Relaxed surfaces of Rb3ReO5 (P21)

Miller indices refer to the conventional cell with roughly a = 5.8 Å, b = 11.3 Å, c = 6.7 Å, beta = 119.7°. A slab's termination, or an adsorbate's site, needn't be the most stable one. Unless it was free, the lattice is the bulk crystal's, which may come from another functional.

A (10-1) slab (20 O, 12 Rb and 4 Re atoms), relaxed in r2SCAN:
36
Lattice="6.3501 0 0 0 11.4851 0 0 0 26.0543" pbc="T T F"
Rb 5.189 3.285 8.06
O 2.668 4.205 8.747
O 3.288 1.703 9.085
O 0.755 1.721 9.219
O 3.812 8.472 9.202
Rb 1.917 10.734 9.189
Rb 1.59 6.596 9.703
Re 2.036 2.874 9.763
O 0.658 3.957 10.401
O 5.856 9.842 10.515
Re 4.483 8.659 10.815
Rb 5.003 0.971 11.17
O 5.771 7.43 11.168
O 2.78 2.767 11.378
Rb 4.623 5.027 11.666
O 3.321 7.52 11.716
O 3.616 10.036 11.652
Rb 1.223 9.053 12.672
Rb 1.029 3.31 13.382
O 5.281 1.778 14.338
O 4.987 4.294 14.402
Rb 3.98 10.77 14.388
O 5.822 8.51 14.677
O 2.832 1.688 14.887
Rb 3.599 6.714 14.885
Re 4.12 2.916 15.239
O 2.747 4.099 15.539
O 1.594 9.699 15.654
Re 0.217 8.616 16.292
Rb 0.662 0.853 16.352
O 1.498 7.464 16.835
O 4.79 2.729 16.852
Rb 0.335 4.992 16.865
O 5.314 7.445 16.97
O 5.934 9.948 17.307
Rb 3.414 9.027 17.995

A (100) slab (30 O, 18 Rb and 6 Re atoms), relaxed in r2SCAN with the first 24 atoms held:
54
Lattice="6.7517 0 0 0 11.4851 0 0 0 31.523" pbc="T T F"
O 3.069 1.745 12.364
O 2.959 8.407 12.997
Rb 5.563 9.183 13.103
Rb 5.042 3.44 13.373
O 0.895 2.665 13.479
O 0.785 7.488 14.112
Re 2.181 8.609 14.581
O 1.023 9.99 14.688
Rb 1.85 5 14.963
Rb 2.394 0.952 15.103
O 3.529 9.73 15.203
O 5.091 1.718 15.635
O 2.617 7.461 15.888
O 4.179 3.987 16.32
Rb 5.314 6.695 16.42
Rb 5.858 10.743 16.56
O 6.685 4.248 16.835
Re 5.527 2.866 16.942
O 0.171 1.745 17.411
O 0.061 8.407 18.044
Rb 2.666 9.183 18.15
Rb 2.145 3.44 18.419
O 4.749 2.665 18.526
O 4.639 7.488 19.159
O 5.78 8.522 8.002
Rb 1.641 9.331 8.254
O 3.575 7.655 9.276
Re 5.028 8.74 9.57
O 3.878 10.145 9.713
Rb 4.773 5.175 9.915
O 6.356 9.887 10.242
Rb 5.233 0.946 10.381
O 1.207 1.719 10.581
O 5.594 7.548 10.804
O 0.271 3.987 11.352
Rb 1.464 6.678 11.371
Rb 1.953 10.755 11.627
O 2.834 4.223 11.682
Re 1.649 2.871 11.87
Re 6.059 8.613 19.653
O 4.874 9.965 19.841
Rb 5.755 5.012 19.896
Rb 6.244 0.936 20.152
O 0.685 9.73 20.171
O 2.114 1.805 20.719
O 6.501 7.462 20.942
Rb 2.475 6.688 21.142
O 1.352 4.144 21.281
Rb 2.935 10.918 21.608
O 3.83 4.402 21.81
Re 2.68 2.998 21.953
O 4.133 1.913 22.247
Rb 6.067 3.588 23.269
O 1.928 2.779 23.521

A (001) slab (20 O, 12 Rb and 4 Re atoms), relaxed in r2SCAN:
36
Lattice="5.8195 0 0 0 11.4851 0 0 0 27.9283" pbc="T T F"
Rb 2.93 7.651 8.262
O 0.152 7.317 8.916
O 4.775 9.585 9.19
Rb 5.595 0.636 10.053
Rb 5.338 4.815 10.059
Re 5.786 8.579 10.255
O 1.737 8.845 10.291
O 2.428 4.244 10.475
O 3.246 1.741 10.823
O 5.103 7.29 11.326
O 0.562 2.863 11.585
O 5.582 9.809 11.633
Re 2.343 2.943 11.774
Rb 2.529 6.598 12.056
Rb 2.605 10.606 12.28
O 3.178 4.092 12.894
O 2.222 1.783 13.231
Rb 5.195 2.423 13.968
Rb 5.54 8.166 13.96
O 2.694 7.526 14.698
O 1.738 9.835 15.034
Rb 2.311 4.864 15.648
Rb 2.386 0.855 15.872
Re 2.572 8.685 16.154
O 5.153 4.067 16.296
O 4.353 8.606 16.343
O 5.632 1.548 16.602
O 1.67 7.484 17.105
O 2.488 9.987 17.454
O 3.179 3.103 17.637
Re 4.949 2.836 17.673
Rb 5.14 6.379 17.875
Rb 5.397 10.558 17.869
O 0.141 3.842 18.738
O 4.763 1.575 19.012
Rb 1.986 1.908 19.666

A (010) slab (10 O, 6 Rb and 2 Re atoms), relaxed in r2SCAN with the first 6 atoms held:
18
Lattice="5.8195 0 0 2.4577 5.8552 0 0 0 25.6905" pbc="T T F"
O 7.954 5.295 10.985
O 2.937 2.866 11.245
Rb 5.514 2.136 11.998
Rb 2.614 4.261 13.693
O 5.094 1.009 14.459
O 5.722 3.483 14.486
Rb 5.524 1.579 8.172
O 3.155 4.789 8.69
O 2.477 2.298 8.811
O 6.29 3.715 9.677
Re 2.244 3.792 9.838
Rb 2.61 0.118 10.475
O 1.91 2.248 15.546
Re 5.954 2.054 15.636
Rb 5.568 5.726 16.051
O 0.32 0.545 16.714
O 5.176 2.968 16.977
Rb 2.673 3.822 17.651
